Relaxed structures: amorphous C58H42 at 2.461 g/cm³

A learned potential made each cell by melting and quenching, and DFT then relaxed it at 0 K.

A cell of the glass, at a fixed density (C83H60), relaxed in r2SCAN+rVV10:
143
Lattice="8.9356 0 0 0 8.9356 0 0 0 8.9356" pbc="T T T"
C 5.466 8.081 0.104
H 3.772 4.103 0.18
C 7.817 7.577 0.152
C 4.4 0.167 0.349
H 6.227 3.906 0.338
H 4.348 2.488 0.352
C 0.174 4.416 0.37
C 6.835 8.739 0.356
C 1.364 5.198 0.534
H 3.47 8.632 0.478
H 1.781 0.133 0.833
C 4.086 6.159 0.774
H 6.201 6.261 0.805
C 1.776 7.979 0.847
C 1.959 2.277 1.018
H 5.567 2.469 1.023
C 5.347 6.893 1.019
C 7.6 2.547 1.15
H 4.519 0.766 1.226
C 6.309 3.222 1.154
H 0.24 0.503 1.301
H 2.689 7.687 1.346
C 8.753 3.452 1.439
C 8.424 7.167 1.405
C 2.128 5.024 1.636
H 5.86 0.987 1.716
C 0.807 2.42 1.664
C 0.742 7.47 1.748
C 6.748 0.391 1.796
H 7.036 5.546 1.786
H 3.93 3.514 1.948
C 3.399 5.594 1.871
C 2.802 1.784 2.08
C 0.225 1.114 2.189
C 7.698 1.46 2.241
H 0.047 5.328 2.241
H 7.803 6.915 2.226
C 3.861 2.578 2.437
C 6.081 3.902 2.416
H 1.764 4.41 2.418
H 5.142 4.416 2.378
C 5.332 7.415 2.432
H 4.418 7.994 2.396
C 8.504 4.443 2.616
C 7.066 4.933 2.671
C 6.393 8.378 2.878
C 2.482 0.787 2.96
C 3.964 5.544 3.101
C 1.078 0.396 3.214
C 1.051 7.812 3.186
H 7.278 7.869 3.193
C 4.826 2.138 3.298
C 7.27 2.085 3.547
C 6.047 2.919 3.49
C 5.12 6.391 3.505
C 3.523 0.229 3.667
H 0.156 7.576 3.728
C 4.727 0.874 3.791
H 1.106 3.377 3.778
H 2.688 4.053 3.754
C 0.372 4.165 3.839
C 6.493 5.741 3.822
H 8.055 2.736 3.88
H 0.178 6.181 3.885
C 2.219 7.226 3.978
H 7.194 6.509 4.116
C 5.938 0.164 4.168
C 3.206 4.904 4.177
C 3.346 7.886 4.234
H 0.493 1.966 4.424
H 6.041 3.422 4.442
C 0.773 5.464 4.389
H 8.115 8.289 4.487
C 0.608 0.904 4.564
C 7.029 1.123 4.631
H 2.849 1.914 4.634
H 4.441 3.373 4.73
H 6.37 5.124 4.699
C 2.129 5.906 4.671
C 4.554 7.185 4.75
C 8.229 0.314 4.955
H 7.842 4.956 5.137
C 4.141 4.306 5.164
C 8.844 4.625 5.164
C 5.651 8.077 5.224
H 6.495 7.421 5.295
H 5.009 4.901 5.362
H 1.771 3.594 5.493
H 4.285 6.498 5.542
C 2.635 1.731 5.671
H 2.288 6.096 5.739
C 1.485 0.734 5.753
H 5.479 1.838 5.776
H 7.389 3.627 5.805
H 7.779 7.039 5.816
H 1.861 8.656 5.75
C 6.54 1.734 5.958
H 0.215 2.651 5.962
H 3.538 1.291 6.066
H 0.287 4.268 6.089
C 2.374 3.086 6.225
C 3.553 3.943 6.438
H 0.386 7.195 6.437
C 8.188 0.074 6.45
H 7.825 5.439 6.53
H 4.732 0.427 6.636
C 6.953 3.033 6.579
C 8.286 7.531 6.634
C 5.563 8.666 6.6
C 6.801 0.587 6.9
C 0.496 0.885 6.918
H 4.581 2.206 6.987
C 0.321 2.375 6.997
H 3.251 4.839 6.964
H 2.91 0.058 7.168
C 5.857 3.813 7.193
C 4.51 3.227 7.332
H 1.686 5.639 7.398
H 5.934 6.799 7.351
C 1.585 3.041 7.458
C 2.826 7.984 7.492
C 7.674 5.454 7.582
C 3.879 7.169 7.58
C 5.277 7.614 7.585
C 8.036 2.952 7.674
H 1.365 4.06 7.652
C 6.217 4.984 7.7
H 0.908 0.52 7.848
C 7.905 6.894 7.908
H 0.753 7.746 8.006
C 8.333 4.317 8.206
C 6.807 0.975 8.348
H 2.645 1.47 8.269
H 4.3 0.812 8.431
H 5.532 5.448 8.364
C 1.974 6 8.389
C 1.714 7.498 8.36
H 5.869 1.49 8.507
C 3.464 6.164 8.518
C 2.451 2.508 8.577
C 3.818 3.141 8.644
C 7.844 1.934 8.756
H 8.77 1.391 8.854

A cell of the glass, at a fixed density (C83H60), relaxed in r2SCAN+rVV10:
143
Lattice="8.9356 0 0 0 8.9356 0 0 0 8.9356" pbc="T T T"
C 1.124 0.355 0.003
H 0.536 5.126 0.101
C 5.334 8.844 0.221
H 7.455 1.482 0.263
H 5.312 5.025 0.26
C 7.426 7.115 0.339
H 8.145 4.35 0.489
C 2.367 5.747 0.635
C 4.232 0.761 0.697
H 3.38 7.607 0.672
C 5.791 2.524 0.818
C 2.267 2.946 0.822
C 7.594 8.471 0.83
H 3.27 0.346 0.927
C 2.394 7.238 0.88
H 1.934 1.948 0.977
C 4.496 2.001 1.048
C 7.303 4.788 0.992
C 1.043 5.199 1.029
H 4.484 6.435 1.029
H 0.22 3.252 1.18
H 3.115 5.261 1.223
C 0.653 0.683 1.349
C 1.149 3.75 1.417
C 7.72 6.141 1.358
C 6.239 8.689 1.424
H 0.471 1.686 1.686
C 3.505 2.87 1.717
H 7.6 2.029 1.777
C 6.673 2.623 1.94
H 3.97 3.82 1.924
C 0.155 6.049 1.922
C 8.709 8.633 1.895
C 4.759 6.138 2.021
H 5.82 6.202 2.018
H 5.919 7.853 2.003
H 6.202 0.605 2.084
H 4.569 5.088 2.145
C 7.109 4.013 2.217
H 7.206 6.51 2.227
C 0.542 7.416 2.43
C 2.015 7.626 2.369
H 1.186 3.624 2.48
H 2.23 8.694 2.478
H 2.193 1.534 2.665
H 1.921 5.167 2.701
H 8.248 0.146 2.758
H 6.195 2.24 2.808
H 8.037 4.005 2.761
H 6.357 4.476 2.829
H 8.918 5.481 2.824
H 4.359 8.018 2.88
C 2.951 2.257 2.951
C 4.208 6.964 3.126
H 7.573 1.412 3.435
H 6.941 8.214 3.388
H 6.282 5.961 3.511
C 2.768 6.888 3.545
H 0.273 7.398 3.473
H 5.371 1.466 3.653
H 4.064 4.523 3.698
C 2.193 5.5 3.669
H 4.812 6.73 3.995
C 2.509 3.113 4.061
H 5.42 3.967 4.108
C 3.123 4.458 4.212
C 7.315 7.618 4.194
C 3.484 1.877 4.302
C 6.927 6.353 4.257
C 0.438 1.834 4.412
C 7.864 1.776 4.426
C 1.062 3.037 4.355
H 5.166 8.361 4.367
C 0.986 5.434 4.543
C 5.025 1.902 4.59
C 0.319 4.206 4.573
C 1.278 0.703 4.691
C 7.186 3.066 4.719
C 2.694 0.771 4.771
C 5.706 3.22 4.839
C 7.893 4.176 4.93
C 2.803 7.308 5.085
C 0.619 8.545 5.237
C 8.024 8.388 5.269
C 7.288 0.795 5.415
C 7.24 5.451 5.355
C 4.921 8.613 5.391
C 0.627 6.285 5.519
C 3.413 8.649 5.501
C 5.673 0.936 5.605
C 3.196 4.775 5.649
C 1.441 7.447 5.831
C 3.557 6.195 5.923
H 2.179 4.665 5.969
C 5.037 6.307 6.058
C 8.255 6.158 6.196
C 5.468 7.547 6.226
H 3.586 2.844 6.285
C 5.408 3.79 6.257
H 7.648 1.148 6.362
H 1.86 2.231 6.426
C 6.009 5.203 6.362
C 3.939 3.842 6.519
C 7.874 7.603 6.524
H 7.075 2.783 6.769
H 1.275 3.77 6.845
H 8.47 2.563 6.91
H 0.272 0.388 7.016
H 2.464 0.821 7.048
C 5.578 1.371 7.045
C 2.982 8.821 6.963
C 6.078 2.784 7.178
H 8.522 4.29 7.157
C 6.535 7.859 7.173
H 8.615 7.872 7.246
H 4.539 1.399 7.333
C 1.511 2.808 7.275
C 2.111 7.647 7.301
C 8.196 5.291 7.388
C 3.108 6.517 7.368
H 3.819 8.822 7.639
C 0.204 2.299 7.716
H 1.624 5.146 7.681
C 6.726 5.441 7.716
C 6.281 0.291 7.926
C 3.45 4.121 7.937
H 3.982 6.866 7.909
C 0.046 0.846 7.985
C 2.6 5.361 8.108
H 8.784 5.749 8.144
H 3.244 2.098 8.178
C 6.708 6.83 8.194
C 2.601 2.96 8.298
C 7.615 0.583 8.648
H 8.855 2.875 8.582
C 6.305 3.188 8.583
H 4.249 4.142 8.647
H 2.01 0.897 8.675
H 7.364 3.022 8.682
C 1.452 7.83 8.717
H 0.529 7.256 8.759
C 6.267 4.653 8.879
H 4.948 7.86 8.915

A cell of the glass, at a fixed density (C83H60), relaxed in r2SCAN+rVV10:
143
Lattice="8.9356 0 0 0 8.9356 0 0 0 8.9356" pbc="T T T"
C 0.324 0.134 0.003
C 5.257 0.452 0.083
H 8.731 3.812 0.073
C 3.311 1.908 0.323
C 5.627 3.052 0.311
C 1.85 6.959 0.344
H 6.29 0.271 0.356
C 0.93 5.768 0.364
H 6.088 5.789 0.542
H 8.851 6.009 0.544
C 4.502 8.118 0.534
C 2.624 0.628 0.602
H 7.334 1.327 0.647
C 8.632 2.892 0.607
C 3.739 5.062 0.601
H 8.459 8.666 0.589
C 4.747 1.785 0.724
C 1.062 2.357 0.837
C 2.341 2.911 0.787
C 1.174 0.919 0.96
C 2.601 4.236 1.006
H 5.166 7.46 1.072
C 1.388 4.837 1.341
H 8.455 7.42 1.271
C 3.374 8.588 1.441
C 6.367 3.422 1.521
H 4.228 5.488 1.486
H 7.809 5.269 1.587
C 2.303 7.531 1.661
H 7.566 0.393 1.803
C 7.766 3.206 1.803
C 4.794 1.634 2.206
H 0.299 6.228 2.246
H 2.773 6.694 2.161
C 8.882 7.218 2.226
H 5.82 7.961 2.235
C 8.158 4.577 2.347
C 0.739 0.508 2.368
H 5.849 1.492 2.42
H 3.474 3.354 2.386
C 0.638 4.445 2.369
C 1.165 8.008 2.535
C 4.13 0.297 2.641
C 5.576 3.933 2.557
C 8.153 0.712 2.66
H 6.917 6.944 2.72
C 4.412 3.014 2.795
C 7.973 2.2 2.913
H 1.249 1.175 3.059
C 5.181 8.206 3.061
H 2.465 5.635 3.197
C 7.818 7.293 3.222
C 5.99 5.063 3.304
H 8.891 2.49 3.379
H 2.058 3.236 3.38
H 7.205 2.415 3.629
C 1.296 3.982 3.566
C 7.488 4.979 3.631
C 4.337 7.057 3.589
C 7.617 8.671 3.73
H 2.48 0.873 3.928
H 4.223 2.98 3.853
C 1.534 7.662 3.938
C 3.413 0.339 3.968
C 1.876 5.27 4.02
C 4.84 5.803 3.976
H 5.874 1.917 4.06
C 6.142 8.743 4.118
C 8.151 6.237 4.228
H 0.612 3.626 4.322
C 3.102 7.768 4.26
H 7.622 4.179 4.375
C 0.831 6.347 4.444
H 1.156 8.479 4.559
H 8.201 8.742 4.641
C 5.748 1.091 4.736
H 8.476 1.442 4.705
H 1.859 2.115 4.79
H 5.859 3.501 4.769
C 4.268 1.095 4.939
C 4.224 4.91 4.853
H 6.033 8.047 4.937
C 2.789 5.05 5.174
H 6.285 6.252 5.269
H 8.274 2.9 5.52
C 5.215 3.971 5.501
C 7.325 6.43 5.509
C 8.14 1.837 5.634
C 3.752 2.042 5.714
C 2.323 2.415 5.721
C 3.238 7.516 5.734
H 7.37 7.489 5.774
C 6.698 1.329 5.909
C 1.054 6.583 5.891
H 4.296 7.538 5.934
C 2.239 3.889 5.981
H 5.85 4.648 6.047
H 0.928 7.65 5.993
H 1.175 4.093 6.104
C 2.491 6.255 6.142
H 0.33 0.222 6.192
H 6.921 0.31 6.218
H 2.792 8.387 6.22
H 7.018 3.628 6.327
C 4.747 2.871 6.479
C 0.149 1.211 6.635
C 7.786 5.721 6.678
H 5.009 6.21 6.705
C 1.526 1.783 6.857
C 5.832 1.887 7.04
C 0.209 6.02 6.965
H 8.337 7.934 7.019
H 5.39 8.743 6.968
H 2.113 0.962 7.243
C 2.979 4.248 7.183
H 8.37 3.459 7.311
C 7.312 3.678 7.344
H 4.044 0.745 7.36
C 4.149 3.761 7.499
C 2.496 5.565 7.518
H 6.104 7.3 7.538
H 1.638 8.217 7.5
C 5.103 0.662 7.559
H 3.632 7.9 7.598
H 7.595 0.253 7.736
H 1.472 2.497 7.674
C 5.289 6.593 7.684
C 8.747 7.265 7.743
C 7.155 5.057 7.827
H 0.891 4.2 7.875
C 1.059 5.261 7.913
C 8.432 0.906 7.955
C 6.604 2.619 8.128
H 3.304 2.059 8.189
C 4.109 7.268 8.315
C 1.031 7.9 8.336
C 5.844 5.446 8.459
H 7.973 7.106 8.49
H 2.601 0.129 8.588
H 7.858 5.141 8.639
C 4.829 4.308 8.692
C 3.105 6.25 8.678
C 7.754 1.916 8.792

A cell of the glass, at a fixed density (C83H60), relaxed in r2SCAN+rVV10:
143
Lattice="8.9356 0 0 0 8.9356 0 0 0 8.9356" pbc="T T T"
C 4.266 0.946 0.006
H 4.126 3.1 0.09
H 1.743 8.123 0.101
C 5.046 5.229 0.195
C 0.224 1.904 0.344
C 1.626 2.414 0.331
C 8.326 6.146 0.52
C 1.868 5.693 0.583
H 3.206 4.176 0.789
C 4.541 7.316 0.943
H 7.158 3.092 1.033
H 0.186 4.187 0.956
H 2.453 6.495 1.009
H 6.02 1.055 1.078
C 7.026 4.157 1.124
H 8.412 8.19 1.166
C 4.968 0.786 1.255
C 8.364 4.854 1.312
C 4.888 5.996 1.325
H 6.869 7.421 1.335
H 1.48 5.18 1.446
C 7.926 7.258 1.428
H 2.575 8.697 1.401
C 8.704 1.817 1.599
H 4.495 2.813 1.718
H 7.702 1.467 1.813
C 1.957 2.588 1.784
H 0.57 0.2 1.949
C 4.877 8.372 1.876
H 2.393 3.56 1.988
C 4.365 1.837 2.16
H 5.829 8.13 2.325
C 2.571 0.094 2.434
C 6.272 4.367 2.406
H 3.095 5.498 2.43
C 5.514 5.618 2.438
C 2.886 1.606 2.466
C 0.68 2.481 2.578
H 5.647 3.513 2.596
H 0.306 3.466 2.71
C 8.495 5.217 2.779
C 8.313 6.781 2.769
C 1.078 8.761 2.828
C 0.716 7.38 3
C 3.897 8.378 3.026
H 6.195 1.489 3.082
H 3.817 3.689 3.254
C 1.508 6.415 3.343
C 5.167 1.637 3.374
C 7.389 4.387 3.374
C 2.858 5.967 3.383
H 7.735 3.374 3.523
H 7.559 7.008 3.463
H 6.895 8.434 3.466
H 7.676 1.607 3.594
C 0.828 5.183 3.697
C 5.256 6.313 3.681
C 3.904 6.99 3.694
C 2.61 2.057 3.909
H 6.011 7.03 3.901
C 4.533 0.447 4.02
C 0.538 0.575 4.032
C 1.077 1.968 3.973
H 5.14 2.445 4.088
C 3.124 3.472 4.058
C 2.293 4.728 4.219
H 7.056 4.731 4.308
C 7.992 0.926 4.37
H 5.365 4.309 4.424
C 7.008 8.754 4.501
H 0.311 5.335 4.644
H 3.736 7.184 4.721
H 2.627 0.249 4.755
C 3.348 1.033 4.754
C 5.12 5.299 4.758
H 0.895 0.023 4.889
H 3.735 3.426 4.947
H 4.08 5.262 4.935
H 7.18 6.738 4.924
H 6.33 2.992 4.966
H 0.113 3.644 4.998
H 8.681 7.527 4.969
C 5.562 8.882 5.007
C 0.423 2.63 5.18
H 7.784 5.269 5.329
C 7.649 7.636 5.265
H 5.333 7.859 5.252
H 2.303 7.929 5.405
C 8.129 1.813 5.575
H 1.001 6.623 5.635
C 2.212 4.923 5.723
C 6.903 2.671 5.814
H 1.395 0.991 5.989
H 1.142 2.668 5.969
H 1.842 3.985 6.069
H 3.204 4.968 6.109
C 5.698 5.512 6.09
H 3.911 7.638 6.063
C 3.827 1.23 6.159
C 7.199 5.189 6.218
C 5.277 0.692 6.277
C 2.907 7.935 6.299
H 0.629 8.031 6.339
H 4.421 3.81 6.377
C 1.455 6.013 6.404
H 5.465 6.511 6.439
H 3.716 2.253 6.495
C 7.495 7.56 6.728
C 6.289 1.654 6.773
C 7.232 3.81 6.759
C 2.977 0.296 7.005
C 1.543 0.734 7.01
C 7.766 1.156 6.998
C 4.953 4.532 6.979
H 6.437 7.604 6.953
H 5.261 8.882 7.064
C 7.865 6.096 7.162
C 2.324 6.938 7.221
C 0.623 8.521 7.299
H 2.355 3.15 7.434
C 0.395 5.588 7.395
H 1.348 1.628 7.531
C 8.096 8.712 7.472
C 8.384 3.4 7.584
C 6.076 3.844 7.68
C 0.517 4.15 7.729
C 3.575 6.536 7.848
C 5.668 2.47 7.851
C 4.079 5.19 8.085
C 8.2 2.064 8.164
C 1.307 7.572 8.208
C 1.824 3.601 8.275
C 3.654 8.925 8.287
C 4.555 2.267 8.515
C 7.208 5.99 8.479
H 7.775 8.683 8.516
H 6.524 6.822 8.572
H 7.257 2.076 8.722
C 0.715 6.293 8.714
C 3.995 7.572 8.653
C 6.36 4.723 8.848
H 2.294 1.638 8.929
C 2.738 4.643 8.872

A cell of the glass, at a fixed density (C82H60), relaxed in r2SCAN+rVV10:
142
Lattice="8.9017 0 0 0 8.9017 0 0 0 8.9017" pbc="T T T"
C 3.224 4.343 0.001
H 0.244 2.361 0.14
H 2.526 3.509 0.067
C 7.983 7.084 0.448
C 5.814 8.622 0.397
H 2.188 1.556 0.606
H 8.764 6.366 0.611
H 0.985 0.218 0.726
H 1.267 7.002 0.699
H 3.724 7.506 0.664
C 4.382 2.009 0.758
H 0.104 4.165 0.865
C 1.997 6.231 0.861
C 3.081 1.382 1.178
H 7.963 2.493 1.22
C 5.373 0.93 1.253
C 6.197 3.574 1.305
H 7.391 5.217 1.293
C 5.559 6.017 1.44
C 3.217 6.931 1.421
C 3.762 4.413 1.453
C 4.754 3.239 1.575
C 5.963 7.478 1.624
H 8.548 0.527 1.718
C 7.424 7.588 1.79
C 7.156 2.602 1.923
H 2.183 3.18 1.857
C 0.332 4.549 1.854
C 6.545 4.943 1.876
C 1.581 5.279 1.945
C 4.167 5.81 1.979
C 6.602 1.244 2.137
H 8.517 5.275 2.132
C 7.673 0.14 2.202
C 4.566 0.329 2.218
C 2.56 4.131 2.229
H 0.777 7.841 2.241
H 0.547 2.526 2.265
C 3.165 0.573 2.431
H 4.692 2.836 2.575
H 7.8 6.953 2.595
C 2.836 7.933 2.58
H 0.707 0.945 2.825
C 5.187 8.089 2.792
C 0.286 3.403 2.853
C 1.481 7.582 3.029
H 6.196 1.278 3.143
C 7.727 3.26 3.154
C 1.443 6.098 3.215
H 7.89 0.051 3.251
H 4.941 4.146 3.254
C 6.943 4.583 3.286
H 5.916 8.423 3.511
H 3.689 2.193 3.554
C 3.944 6.074 3.592
C 3.958 7.546 3.556
C 2.528 4.113 3.729
H 7.554 5.349 3.743
H 0.496 5.856 3.701
C 3.051 1.347 3.762
C 0.732 0.882 3.899
H 7.599 2.629 4.015
C 5.644 4.369 4.013
H 6.58 6.971 4.04
H 5.718 2.286 4.124
C 1.253 3.348 4.058
C 2.532 5.563 4.071
H 3.361 3.625 4.212
C 1.085 8.359 4.237
H 8.653 1.165 4.257
C 1.728 1.88 4.294
C 5.008 5.603 4.585
H 0.255 7.816 4.651
C 5.652 3.126 4.804
C 4.169 8.294 4.834
C 3.802 0.682 4.881
H 8.701 4.626 4.909
C 6.054 6.66 4.93
H 6.221 0.788 4.998
H 7.865 8.217 5.025
H 1.871 8.328 4.983
H 1.889 1.843 5.341
C 0.522 3.934 5.301
H 8.073 6.145 5.323
H 6.554 3.067 5.409
C 2.086 5.84 5.494
H 1.339 6.619 5.499
C 5.374 7.842 5.616
H 8.016 2.34 5.703
C 4.532 2.89 5.668
H 6.967 4.923 5.834
C 7.111 5.996 5.819
C 6.266 0.129 5.863
C 4.048 1.668 5.917
C 4.385 5.401 5.942
H 8.289 0.666 5.989
C 7.695 8.674 5.988
C 8.711 3 6.211
C 1.483 4.67 6.21
C 3.217 6.214 6.286
H 0.787 1.215 6.397
C 2.514 3.689 6.535
C 3.957 4 6.452
H 5.144 5.7 6.624
H 0.29 7.39 6.643
H 5.108 7.494 6.61
H 5.852 0.688 6.685
H 1.405 8.68 6.654
H 6.338 2.627 6.949
H 8.105 3.614 6.875
C 0.721 2.1 7.01
C 8.233 7.722 7.024
C 2.183 2.536 7.105
C 7.345 6.58 7.145
H 3.668 8.464 7.071
H 6.074 4.677 7.178
C 3.429 1.63 7.284
C 1.049 5.079 7.641
H 0.313 5.865 7.641
C 3.094 6.36 7.598
C 3.128 0.236 7.721
C 1.716 8.661 7.688
H 1.783 7.596 7.883
C 6.217 2.363 7.991
C 4.32 3.866 7.958
H 0.591 4.217 8.107
C 5.628 4.563 8.145
H 3.934 6.753 8.094
C 4.563 2.353 8.203
C 7.332 1.397 8.269
C 0.001 1.637 8.255
C 7.012 6.4 8.425
H 5.092 6.579 8.391
C 2.272 5.528 8.465
C 8.315 8.235 8.456
C 0.608 0.251 8.607
H 7.56 3.898 8.642
H 5.075 8.353 8.555
H 3.473 0.114 8.74
C 7.101 0.16 8.656
C 6.516 3.603 8.762
C 5.725 5.857 8.84

A cell of the glass, at a fixed density (C83H60), relaxed in r2SCAN+rVV10:
143
Lattice="8.9356 0 0 0 8.9356 0 0 0 8.9356" pbc="T T T"
H 6.564 5.301 0.114
C 2.313 5.487 0.129
C 8.93 7.119 0.203
H 6.304 7.219 0.184
C 4.649 4.729 0.266
C 8.859 5.661 0.296
H 6.155 0.642 0.361
H 4.789 2.177 0.379
H 4.368 0.426 0.64
H 1.474 3.189 0.627
C 1.513 0.608 0.668
C 6.887 3.4 0.71
H 7.884 3.83 0.664
C 6.006 4.691 0.832
C 3.585 5.387 0.824
C 2.53 8.447 0.816
H 8.03 5.363 0.905
H 1.954 1.541 1.009
C 8.348 1.553 1.106
C 1.16 5.243 1.061
C 8.599 7.989 1.179
H 4.466 7.814 1.335
C 4.524 2.347 1.412
H 2.097 7.65 1.373
C 3.891 8.732 1.367
C 0.25 0.367 1.499
H 3.444 2.297 1.481
C 1.247 3.815 1.478
H 7.051 6.668 1.462
C 7.264 2.195 1.608
H 4.793 3.344 1.657
H 6.635 8.334 1.654
C 7.406 7.587 1.869
H 0.357 3.459 1.98
C 5.991 5.326 2.128
C 3.649 5.949 2.102
H 2.092 3.735 2.155
H 0.777 7.052 2.151
C 1.231 6.06 2.311
C 5.151 1.426 2.376
C 6.497 1.428 2.565
H 7.841 4.393 2.637
C 4.108 0.45 2.748
H 1.448 2.125 2.735
C 4.948 5.976 2.655
H 3.811 3.893 2.789
C 0.636 0.193 2.949
C 2.545 6.222 2.868
H 0.529 5.706 3.046
H 1.542 8.54 2.961
H 3.213 0.977 3.068
C 7.019 4.946 3.078
H 5.451 8.039 3.107
H 5.942 3.179 3.335
C 7.557 7.475 3.303
C 0.901 1.559 3.481
C 7.454 1.004 3.711
C 8.484 2.082 3.742
H 6.646 7.872 3.687
H 1.069 4.28 3.804
C 4.713 8.483 3.753
C 8.444 8.562 3.803
C 3.815 3.762 3.851
C 7.472 6.054 3.948
H 4.071 2.717 4.023
C 6.194 4.014 3.961
C 4.975 6.175 4.102
H 2.799 3.936 4.151
C 2.657 6.854 4.196
H 1.897 7.625 4.291
C 4.016 7.361 4.442
C 4.886 4.624 4.469
C 0.365 4.424 4.62
H 2.385 0.642 4.658
C 1.754 1.515 4.719
H 2.42 2.354 4.727
C 8.375 3.149 4.66
C 8.633 5.694 4.703
C 6.258 6.45 4.743
C 6.616 0.996 4.931
C 5.301 0.284 4.954
H 4.506 0.998 5.122
C 7.024 3.492 5.091
H 2.643 4.984 5.188
C 8.842 8.167 5.193
C 6.409 2.275 5.522
H 4.88 4.51 5.54
C 2.567 5.998 5.471
H 7.237 0.388 5.622
H 2 3.638 5.688
C 0.043 6.668 5.701
H 4.49 2.764 5.83
C 1.01 3.963 5.908
H 7.049 4.222 5.902
C 6.284 7.151 5.865
C 4.002 7.69 5.945
H 2.061 8.475 5.884
C 0.909 1.517 5.958
C 0.149 2.787 5.969
C 0.23 0.184 6.116
C 5.34 8.24 6.133
H 3.429 1.643 6.228
C 1.374 6.238 6.283
C 5.322 2.41 6.426
H 4.566 5.719 6.392
C 3.705 6.349 6.426
H 3.225 3.472 6.491
C 2.917 8.556 6.522
H 5.073 1.45 6.813
H 7.44 1.676 6.847
H 8.401 2.91 6.772
C 3.033 1.024 6.999
C 1.074 4.927 7.025
H 6.482 5.474 7.048
H 1.61 6.942 7.047
C 6.788 6.526 7.08
C 8.266 6.501 7.075
C 1.713 1.6 7.249
C 3.276 3.996 7.418
H 3.387 6.376 7.447
H 2.596 8.032 7.4
C 0.327 8.764 7.448
H 1.841 2.613 7.573
C 5.557 3.258 7.572
C 5.574 8.547 7.621
H 7.999 4.434 7.654
C 8.735 5.228 7.763
H 3.633 1.171 7.894
C 7.34 1.707 7.925
C 2.216 4.645 7.885
C 8.927 7.55 7.859
C 4.512 4.048 8.023
H 4.617 8.815 8.027
C 5.897 7.169 8.133
H 5.003 6.576 8.21
C 6.623 0.45 8.337
C 0.88 0.912 8.26
C 6.614 2.9 8.303
H 0.077 2.868 8.497
C 8.679 1.839 8.638
H 7.422 8.713 8.575
H 2.148 6.518 8.727
H 2.751 8.018 8.789
